Relaxed structures from a DFT study of interstitial H at the Si core of the Frank partial of vacancy type in SiC (P63mc)

They can include metastable forms and reference structures, such as a clean host or a free molecule. Learned potentials proposed many of the starting structures, and made any amorphous part.

The defect in the dipole's cell (C360HSi360, charge +1), relaxed in r2SCAN:
721
Lattice="15.9459 -19.0004 0.0069 16.0182 19.0004 0.1043 0 0 12.3107" pbc="T T T"
Si 19.472 -8.436 0.049
C 21.251 -9.001 0.052
C 14.198 -6.482 0.05
C 19.482 -6.547 0.072
Si 15.984 -5.926 0.069
Si 21.234 -5.87 0.075
C 16.034 -4.057 0.106
C 21.257 -4.002 0.096
C 10.71 -3.703 0.068
Si 17.797 -3.437 0.111
Si 12.551 -3.334 0.104
C 8.989 2.86 0.12
Si 21.248 3.996 0.147
C 10.688 5.596 0.117
Si 7.115 5.739 0.067
C 16.013 5.924 0.124
C 21.276 5.856 0.106
Si 12.458 6.36 0.12
Si 17.772 6.567 0.116
C 7.124 7.646 0.065
C 12.468 8.239 0.098
C 17.771 8.459 0.091
Si 10.657 8.658 0.088
Si 15.995 9.064 0.092
C 10.659 10.541 0.066
C 17.88 -1.564 0.152
C 12.695 -1.51 0.188
Si 10.983 -0.872 0.237
Si 16.138 -0.936 0.163
Si 21.364 -0.912 0.153
C 16.131 0.929 0.195
Si 14.394 1.546 0.209
Si 19.542 1.552 0.225
C 14.297 3.405 0.164
C 19.495 3.422 0.158
Si 10.735 3.737 0.155
Si 16.035 4.051 0.154
C 11.046 0.916 0.296
C 21.28 0.917 0.308
Si 9.225 1.021 0.399
Si 6.355 0.233 1.222
C 4.489 -0.356 1.343
C 25.255 0.479 1.344
C 7.997 -3.312 1.405
C 2.624 -2.901 1.443
Si 4.457 -2.303 1.417
Si 0.789 0.329 1.422
C 16.779 -16.747 1.466
C 18.616 -14.198 1.519
C 13.233 -14.013 1.499
Si 15.034 -13.471 1.512
Si 20.405 -13.52 1.548
C 15.042 -11.558 1.542
C 9.728 -11.082 1.517
Si 13.286 -10.809 1.536
C 7.943 -8.377 1.5
Si 11.514 -8.137 1.538
C 6.163 -5.669 1.476
Si 7.97 -5.218 1.461
Si 24.243 -1.1 1.534
C 30.876 -0.302 1.528
Si 27.159 0.661 1.513
C 6.347 2.284 1.479
Si 2.664 2.881 1.468
Si 14.985 16.752 1.548
C 20.399 -11.59 1.575
Si 18.607 -10.994 1.562
C 18.598 -9.095 1.582
C 13.266 -8.92 1.555
C 23.92 -8.762 1.604
Si 16.83 -8.453 1.578
Si 22.114 -8.315 1.597
C 16.846 -6.564 1.605
C 22.115 -6.445 1.612
C 11.521 -6.257 1.556
Si 18.611 -5.937 1.615
Si 13.341 -5.827 1.592
Si 23.858 -5.726 1.605
C 18.65 -4.064 1.644
C 13.401 -3.979 1.639
C 23.844 -3.903 1.597
Si 20.398 -3.406 1.643
Si 9.817 -3.008 1.61
Si 25.49 -3.001 1.604
C 29.126 -3.002 1.595
C 27.356 2.59 1.575
Si 29.191 3.063 1.577
Si 8.038 3.302 1.633
Si 23.874 3.815 1.578
C 8.027 5.212 1.619
C 23.931 5.659 1.588
Si 25.75 6.025 1.602
Si 9.775 6.084 1.648
Si 20.415 6.512 1.643
C 9.794 7.968 1.63
Si 7.978 8.36 1.608
C 15.125 8.412 1.635
C 20.418 8.394 1.621
Si 23.992 8.735 1.608
Si 13.33 8.918 1.633
Si 18.656 9.075 1.626
C 13.321 10.82 1.612
C 18.641 10.975 1.606
Si 11.508 11.257 1.609
Si 22.201 11.422 1.601
Si 16.86 11.624 1.605
C 11.492 13.172 1.596
C 16.839 13.55 1.584
Si 13.23 13.987 1.607
Si 18.64 14.173 1.576
Si 15.185 -3.416 1.651
C 15.283 -1.553 1.699
C 20.499 -1.545 1.684
Si 13.554 -0.916 1.725
Si 18.736 -0.937 1.695
Si 16.962 1.56 1.734
C 11.682 3.316 1.707
C 16.899 3.436 1.697
C 22.093 3.365 1.69
Si 13.413 3.982 1.698
Si 18.643 4.055 1.692
C 13.373 5.833 1.664
C 18.642 5.93 1.659
Si 15.127 6.526 1.66
C 9.951 -1.179 1.805
C 13.573 0.925 1.758
C 18.701 0.927 1.754
Si 11.832 1.502 1.809
Si 22.165 1.521 1.886
C 8.765 -0.069 2.046
C 7.281 -0.557 2.611
Si 24.466 1.288 2.837
Si 7.18 -2.506 2.9
Si 3.565 0.308 2.915
C 14.036 -16.681 3
Si 15.872 -16.089 3.012
C 15.911 -14.166 3.045
Si 12.38 -13.278 3.045
Si 8.846 -7.839 3.039
C 8.832 -5.942 3.018
Si 5.312 -4.943 3.007
C 5.343 -3 2.967
C 1.712 -0.323 2.951
C 28.051 -0.254 3.018
C 3.583 2.238 2.998
Si 5.403 2.907 3.026
Si 17.712 -13.552 3.062
C 17.716 -11.634 3.093
C 12.382 -11.369 3.07
Si 15.942 -10.962 3.087
Si 21.262 -10.89 3.122
Si 10.635 -10.554 3.06
C 15.936 -9.068 3.109
C 21.25 -9.001 3.131
C 10.6 -8.666 3.07
Si 14.179 -8.358 3.101
Si 19.472 -8.436 3.127
Si 24.794 -8.057 3.143
C 14.198 -6.482 3.128
C 24.798 -6.183 3.14
Si 15.984 -5.926 3.147
Si 10.662 -5.565 3.095
Si 26.515 -5.294 3.141
C 10.71 -3.703 3.145
C 26.491 -3.358 3.128
Si 22.991 -3.321 3.137
Si 28.137 -2.341 3.103
C 23.168 -1.424 3.105
Si 29.954 0.367 3.069
C 24.695 3.106 3.095
Si 26.534 3.365 3.121
C 5.38 4.869 3.08
C 26.597 5.273 3.139
Si 7.115 5.739 3.145
Si 23.072 6.34 3.139
C 7.124 7.646 3.144
C 23.075 8.214 3.145
C 10.659 10.544 3.148
C 21.303 10.852 3.143
C 15.977 10.971 3.149
Si 19.538 11.588 3.141
C 14.155 13.464 3.141
C 19.526 13.509 3.119
Si 15.933 14.182 3.12
C 15.896 16.116 3.094
Si 17.727 16.753 3.084
C 19.482 -6.547 3.151
Si 21.234 -5.87 3.154
C 16.034 -4.057 3.184
C 21.256 -4.002 3.173
Si 17.798 -3.437 3.189
Si 12.551 -3.334 3.182
C 17.88 -1.565 3.229
Si 16.138 -0.936 3.24
Si 21.366 -0.914 3.228
C 8.989 2.86 3.198
C 14.297 3.405 3.242
C 19.495 3.422 3.235
Si 10.735 3.737 3.233
Si 21.248 3.996 3.225
Si 16.035 4.051 3.232
C 10.688 5.596 3.195
C 16.012 5.925 3.203
C 21.275 5.856 3.184
Si 12.458 6.362 3.199
Si 17.772 6.567 3.194
C 12.467 8.24 3.177
C 17.77 8.46 3.169
Si 10.656 8.662 3.168
Si 21.32 8.962 3.156
Si 15.994 9.066 3.17
Si 14.179 11.521 3.152
C 12.695 -1.51 3.266
Si 10.983 -0.872 3.315
C 16.131 0.928 3.273
Si 14.394 1.547 3.287
Si 19.542 1.551 3.303
C 11.046 0.916 3.373
C 21.28 0.915 3.384
Si 9.225 1.021 3.477
Si 6.355 0.233 4.3
C 4.488 -0.355 4.421
C 25.256 0.465 4.42
C 16.778 -16.75 4.544
Si 7.97 -5.218 4.539
C 7.997 -3.312 4.483
C 2.622 -2.9 4.521
Si 4.455 -2.303 4.494
Si 0.785 0.329 4.5
Si 2.662 2.88 4.545
C 18.614 -14.199 4.596
C 13.23 -14.028 4.576
Si 15.03 -13.48 4.589
Si 20.404 -13.52 4.625
C 15.04 -11.563 4.619
C 9.728 -11.084 4.596
Si 18.606 -10.995 4.639
Si 13.285 -10.811 4.614
C 13.266 -8.922 4.632
C 7.944 -8.377 4.578
Si 11.514 -8.137 4.616
C 11.521 -6.257 4.634
C 6.163 -5.669 4.553
C 29.103 -2.934 4.639
Si 24.233 -1.103 4.616
C 30.884 -0.302 4.61
Si 27.179 0.541 4.553
C 6.347 2.283 4.556
C 27.361 2.533 4.636
Si 14.967 16.759 4.63
C 20.399 -11.591 4.652
C 18.597 -9.096 4.659
C 23.922 -8.756 4.68
Si 16.83 -8.453 4.655
Si 22.116 -8.312 4.674
C 16.846 -6.565 4.682
C 22.118 -6.442 4.689
Si 18.611 -5.937 4.693
Si 13.341 -5.826 4.669
Si 23.863 -5.719 4.68
C 18.651 -4.064 4.721
C 13.401 -3.979 4.717
C 23.846 -3.897 4.676
Si 15.186 -3.416 4.729
Si 20.399 -3.406 4.721
Si 9.817 -3.008 4.687
Si 25.495 -2.984 4.673
Si 29.183 3.038 4.651
Si 8.038 3.302 4.71
Si 23.873 3.812 4.655
C 8.027 5.212 4.697
C 23.93 5.658 4.666
C 13.373 5.833 4.742
C 18.642 5.931 4.737
Si 25.749 6.023 4.68
Si 9.775 6.085 4.726
Si 15.126 6.528 4.737
Si 20.414 6.512 4.721
C 9.793 7.969 4.708
Si 7.979 8.364 4.685
C 15.123 8.415 4.713
C 20.417 8.395 4.699
Si 23.992 8.735 4.685
Si 13.328 8.925 4.711
Si 18.655 9.077 4.703
C 13.317 10.826 4.69
C 18.641 10.977 4.684
Si 11.509 11.281 4.682
Si 22.201 11.422 4.679
Si 16.859 11.629 4.683
C 11.495 13.2 4.669
C 16.839 13.554 4.662
Si 13.211 14.077 4.664
Si 18.639 14.175 4.654
C 15.283 -1.553 4.777
C 20.5 -1.545 4.762
Si 13.554 -0.916 4.803
Si 18.737 -0.937 4.773
C 13.573 0.925 4.836
C 18.702 0.927 4.832
Si 16.963 1.56 4.812
C 11.682 3.316 4.784
C 16.899 3.436 4.775
C 22.092 3.364 4.768
Si 13.413 3.982 4.776
Si 18.643 4.055 4.77
C 9.951 -1.179 4.883
Si 11.832 1.502 4.887
Si 22.167 1.52 4.96
C 8.765 -0.069 5.124
C 7.281 -0.557 5.688
Si 24.475 1.284 5.905
C 5.342 -3 6.044
Si 7.18 -2.506 5.977
C 1.711 -0.322 6.029
Si 3.563 0.308 5.993
C 14.036 -16.686 6.079
Si 15.87 -16.092 6.089
C 15.91 -14.168 6.123
Si 17.711 -13.553 6.139
Si 12.379 -13.285 6.12
C 12.381 -11.373 6.147
Si 10.636 -10.554 6.136
C 10.6 -8.666 6.147
Si 8.846 -7.839 6.117
C 8.832 -5.942 6.095
Si 5.312 -4.943 6.084
C 28.054 -0.266 6.113
Si 29.956 0.363 6.147
C 3.582 2.238 6.075
Si 5.402 2.907 6.104
C 17.715 -11.635 6.171
Si 15.941 -10.964 6.164
Si 21.262 -10.889 6.199
C 15.935 -9.069 6.186
C 21.251 -9 6.208
Si 14.179 -8.359 6.178
Si 19.472 -8.436 6.204
Si 24.795 -8.052 6.219
C 14.198 -6.482 6.206
C 19.482 -6.547 6.228
C 24.799 -6.178 6.217
Si 15.984 -5.926 6.224
Si 21.235 -5.869 6.231
Si 10.662 -5.565 6.172
Si 26.517 -5.281 6.213
C 10.71 -3.703 6.223
Si 22.992 -3.32 6.214
C 26.495 -3.348 6.206
Si 28.152 -2.332 6.178
C 23.163 -1.424 6.188
C 24.696 3.101 6.17
Si 26.539 3.338 6.185
C 5.38 4.869 6.157
C 26.598 5.26 6.211
Si 7.115 5.739 6.222
Si 23.071 6.341 6.215
C 7.124 7.647 6.22
C 23.074 8.214 6.222
C 17.768 8.462 6.247
Si 10.657 8.667 6.243
Si 21.32 8.962 6.233
Si 15.991 9.071 6.247
C 10.66 10.551 6.221
C 21.302 10.852 6.22
C 15.973 10.978 6.225
Si 14.174 11.541 6.221
Si 19.538 11.588 6.219
C 14.143 13.49 6.202
C 19.526 13.509 6.197
Si 15.926 14.187 6.196
C 15.895 16.119 6.173
Si 17.724 16.754 6.161
C 16.035 -4.057 6.261
C 21.256 -4.002 6.251
Si 17.798 -3.437 6.267
Si 12.551 -3.334 6.26
C 17.881 -1.564 6.308
C 12.695 -1.51 6.343
Si 16.139 -0.936 6.318
Si 21.364 -0.914 6.308
C 8.989 2.86 6.275
C 14.298 3.405 6.319
C 19.495 3.422 6.313
Si 10.735 3.737 6.311
Si 21.247 3.996 6.302
Si 16.035 4.052 6.31
C 10.688 5.596 6.272
C 16.012 5.925 6.28
C 21.275 5.856 6.261
Si 12.457 6.362 6.276
Si 17.771 6.569 6.271
C 12.465 8.241 6.253
Si 10.983 -0.872 6.392
C 16.131 0.928 6.351
Si 14.394 1.546 6.365
Si 19.543 1.552 6.38
C 11.045 0.916 6.451
C 21.283 0.917 6.462
Si 9.225 1.021 6.555
Si 6.355 0.233 7.377
C 4.488 -0.355 7.499
C 25.255 0.466 7.497
C 16.778 -16.749 7.622
C 6.163 -5.669 7.631
Si 7.97 -5.217 7.616
C 7.997 -3.312 7.561
C 2.622 -2.9 7.598
Si 4.455 -2.303 7.572
Si 0.785 0.329 7.578
Si 27.178 0.543 7.626
C 6.347 2.283 7.634
Si 2.662 2.88 7.623
C 18.615 -14.199 7.674
C 13.23 -14.027 7.654
Si 15.03 -13.48 7.666
Si 20.404 -13.52 7.702
C 15.04 -11.563 7.697
C 20.399 -11.59 7.729
C 9.727 -11.082 7.67
Si 18.606 -10.995 7.716
Si 13.285 -10.811 7.689
C 18.598 -9.096 7.736
C 13.266 -8.921 7.709
Si 16.83 -8.453 7.732
C 7.943 -8.377 7.655
Si 11.514 -8.137 7.693
C 11.521 -6.257 7.711
Si 13.341 -5.826 7.747
Si 25.495 -2.984 7.745
C 29.103 -2.932 7.729
Si 24.234 -1.103 7.695
C 30.885 -0.302 7.691
C 27.361 2.535 7.714
Si 29.184 3.039 7.726
Si 23.873 3.814 7.728
C 23.93 5.659 7.741
Si 25.749 6.025 7.75
C 11.494 13.201 7.744
C 16.839 13.555 7.737
Si 13.211 14.079 7.733
Si 18.638 14.175 7.73
Si 14.967 16.76 7.71
C 23.922 -8.756 7.756
Si 22.116 -8.312 7.751
C 16.846 -6.565 7.759
C 22.118 -6.442 7.766
Si 18.611 -5.936 7.77
Si 23.863 -5.719 7.755
C 18.651 -4.063 7.799
C 13.401 -3.979 7.794
C 23.846 -3.897 7.754
Si 15.186 -3.416 7.806
Si 20.4 -3.405 7.799
Si 9.817 -3.008 7.765
C 20.501 -1.544 7.842
Si 8.038 3.302 7.788
C 22.091 3.366 7.845
Si 18.643 4.055 7.847
C 8.027 5.212 7.774
C 13.373 5.833 7.819
C 18.642 5.931 7.814
Si 9.775 6.085 7.802
Si 15.126 6.528 7.814
Si 20.414 6.513 7.798
C 9.793 7.969 7.783
Si 7.978 8.364 7.761
C 15.123 8.415 7.79
C 20.417 8.395 7.776
Si 23.992 8.736 7.762
Si 13.328 8.925 7.786
Si 18.655 9.077 7.78
C 13.317 10.827 7.761
C 18.641 10.977 7.761
Si 11.509 11.281 7.756
Si 22.201 11.422 7.756
Si 16.859 11.629 7.758
C 15.283 -1.553 7.855
Si 13.554 -0.916 7.88
Si 18.738 -0.937 7.851
C 13.573 0.924 7.913
C 18.703 0.927 7.909
Si 16.964 1.56 7.889
C 11.682 3.316 7.862
C 16.899 3.436 7.852
Si 13.413 3.982 7.853
C 9.951 -1.179 7.96
Si 11.832 1.502 7.964
Si 22.167 1.522 8.039
C 8.765 -0.069 8.201
C 7.281 -0.557 8.766
Si 24.472 1.293 8.975
C 5.343 -3 9.121
Si 7.18 -2.506 9.055
C 1.712 -0.323 9.107
Si 3.565 0.308 9.07
C 14.036 -16.68 9.158
Si 15.872 -16.089 9.166
C 15.911 -14.166 9.201
Si 17.712 -13.552 9.216
Si 12.38 -13.276 9.194
C 17.716 -11.634 9.248
C 12.383 -11.368 9.224
Si 15.943 -10.961 9.241
Si 10.635 -10.554 9.213
C 10.6 -8.666 9.225
Si 8.846 -7.839 9.194
C 8.832 -5.942 9.173
Si 10.662 -5.565 9.25
Si 5.312 -4.943 9.162
C 28.05 -0.251 9.207
Si 29.955 0.367 9.225
C 3.583 2.238 9.153
Si 5.403 2.907 9.181
C 24.696 3.11 9.244
Si 26.535 3.372 9.248
C 5.38 4.869 9.234
Si 17.727 16.753 9.238
Si 21.262 -10.89 9.276
C 15.936 -9.068 9.263
C 21.251 -9.001 9.284
Si 14.179 -8.358 9.255
Si 19.472 -8.435 9.281
Si 24.794 -8.057 9.295
C 14.198 -6.482 9.283
C 19.482 -6.547 9.305
C 24.798 -6.182 9.294
Si 15.984 -5.926 9.302
Si 21.235 -5.869 9.308
Si 26.515 -5.293 9.285
C 16.035 -4.057 9.339
C 21.257 -4.002 9.33
C 10.71 -3.703 9.3
Si 17.798 -3.437 9.344
C 26.491 -3.357 9.285
Si 12.551 -3.334 9.337
Si 22.993 -3.32 9.292
Si 28.136 -2.338 9.254
C 23.17 -1.423 9.272
C 26.597 5.279 9.281
C 10.688 5.596 9.35
Si 7.115 5.739 9.299
C 21.276 5.857 9.339
Si 23.072 6.341 9.292
Si 17.772 6.568 9.349
C 7.124 7.646 9.297
C 12.466 8.24 9.33
C 23.075 8.214 9.299
C 17.77 8.46 9.324
Si 10.656 8.662 9.318
Si 21.32 8.962 9.31
Si 15.994 9.066 9.324
C 10.659 10.544 9.295
C 21.302 10.852 9.298
C 15.977 10.971 9.301
Si 14.179 11.522 9.29
Si 19.538 11.588 9.296
C 14.154 13.467 9.263
C 19.526 13.509 9.274
Si 15.933 14.182 9.271
C 15.895 16.116 9.253
C 17.88 -1.564 9.385
C 12.695 -1.51 9.421
Si 16.138 -0.936 9.396
Si 21.367 -0.913 9.388
C 16.131 0.928 9.428
Si 14.394 1.546 9.442
C 8.989 2.86 9.353
C 14.298 3.405 9.397
C 19.496 3.422 9.391
Si 10.735 3.737 9.388
Si 21.248 3.997 9.38
Si 16.035 4.051 9.387
C 16.013 5.925 9.357
Si 12.457 6.362 9.353
Si 10.983 -0.872 9.47
C 11.045 0.916 9.529
C 21.285 0.917 9.541
Si 19.544 1.551 9.458
Si 9.225 1.021 9.632
Si 6.355 0.233 10.455
C 7.997 -3.312 10.638
Si 4.457 -2.303 10.649
C 4.489 -0.356 10.576
C 25.253 0.486 10.572
C 16.779 -16.747 10.7
C 13.234 -14.011 10.73
Si 15.035 -13.47 10.744
C 9.728 -11.081 10.749
C 7.943 -8.377 10.733
C 6.163 -5.669 10.708
Si 7.97 -5.218 10.694
C 2.624 -2.901 10.675
Si 0.79 0.329 10.655
Si 27.162 0.667 10.661
C 6.347 2.284 10.711
Si 2.664 2.881 10.7
C 18.616 -14.198 10.752
Si 20.405 -13.52 10.78
C 15.043 -11.557 10.775
C 20.399 -11.59 10.807
Si 18.607 -10.994 10.794
Si 13.286 -10.808 10.768
C 18.598 -9.095 10.814
C 13.266 -8.92 10.787
C 23.921 -8.761 10.832
Si 16.83 -8.452 10.81
Si 22.114 -8.314 10.829
Si 11.514 -8.137 10.77
C 16.846 -6.564 10.837
C 22.116 -6.444 10.844
C 11.521 -6.257 10.789
Si 18.611 -5.936 10.847
Si 13.341 -5.826 10.825
Si 23.858 -5.725 10.831
C 23.846 -3.902 10.833
Si 9.818 -3.008 10.843
Si 25.492 -2.999 10.816
C 29.122 -2.99 10.781
Si 24.244 -1.096 10.777
C 30.879 -0.302 10.771
C 27.357 2.599 10.771
Si 29.191 3.066 10.799
Si 23.875 3.816 10.806
C 23.931 5.66 10.819
Si 25.749 6.027 10.829
Si 7.978 8.36 10.838
Si 23.992 8.736 10.84
C 13.32 10.82 10.838
C 18.641 10.975 10.839
Si 11.508 11.257 10.829
Si 22.201 11.422 10.834
Si 16.86 11.624 10.836
C 11.491 13.173 10.818
C 16.839 13.55 10.815
Si 13.229 13.988 10.793
Si 18.64 14.173 10.808
Si 14.984 16.754 10.793
C 18.65 -4.063 10.877
C 13.401 -3.979 10.872
Si 15.185 -3.416 10.884
Si 20.399 -3.405 10.876
C 15.283 -1.553 10.932
C 20.499 -1.544 10.919
Si 18.737 -0.937 10.929
Si 8.038 3.302 10.865
C 11.682 3.316 10.939
C 16.899 3.436 10.93
C 22.093 3.366 10.923
Si 13.413 3.982 10.931
Si 18.643 4.055 10.925
C 8.027 5.212 10.851
C 13.373 5.833 10.897
C 18.643 5.93 10.891
Si 9.775 6.084 10.88
Si 15.127 6.526 10.892
Si 20.415 6.512 10.876
C 9.794 7.968 10.861
C 15.125 8.412 10.868
C 20.418 8.394 10.854
Si 13.33 8.918 10.864
Si 18.656 9.075 10.858
C 9.951 -1.179 11.038
Si 13.554 -0.916 10.958
C 13.573 0.925 10.991
C 18.702 0.927 10.986
Si 11.832 1.502 11.042
Si 16.963 1.56 10.966
Si 22.166 1.523 11.12
C 8.765 -0.069 11.279
C 7.281 -0.557 11.844
Si 7.18 -2.506 12.133
Si 3.566 0.308 12.148
Si 24.47 1.296 12.064
C 14.054 -16.641 12.234
Si 15.883 -16.069 12.244
Si 5.312 -4.944 12.239
C 5.343 -3 12.199
C 1.713 -0.324 12.185
C 3.583 2.238 12.231
C 15.918 -14.154 12.278
Si 17.716 -13.546 12.294
Si 12.382 -13.273 12.275
C 17.718 -11.63 12.326
C 12.383 -11.366 12.302
Si 15.944 -10.96 12.319
Si 10.635 -10.553 12.292
C 15.936 -9.067 12.342
C 10.6 -8.665 12.303
Si 14.179 -8.358 12.334
Si 8.846 -7.839 12.272
C 8.832 -5.942 12.251
Si 10.662 -5.565 12.328
Si 28.206 -2.867 12.346
C 23.167 -1.419 12.343
H 27.866 -1.005 12.268
C 28.064 0.1 12.255
Si 29.992 0.437 12.3
Si 5.403 2.907 12.259
C 24.697 3.112 12.325
Si 26.534 3.372 12.339
C 5.38 4.869 12.312
C 15.901 16.109 12.328
Si 17.732 16.752 12.316
Si 21.262 -10.89 12.355
Si 24.789 -8.072 12.374
C 24.784 -6.202 12.372
Si 26.497 -5.37 12.369
C 26.47 -3.437 12.363
Si 22.991 -3.319 12.37
C 26.599 5.278 12.366
Si 23.072 6.341 12.371
C 23.076 8.214 12.378
Si 21.32 8.962 12.389
C 21.303 10.852 12.376
C 15.978 10.968 12.38
Si 14.18 11.513 12.376
Si 19.538 11.587 12.374
C 14.15 13.458 12.357
C 19.526 13.508 12.352
Si 15.934 14.175 12.351
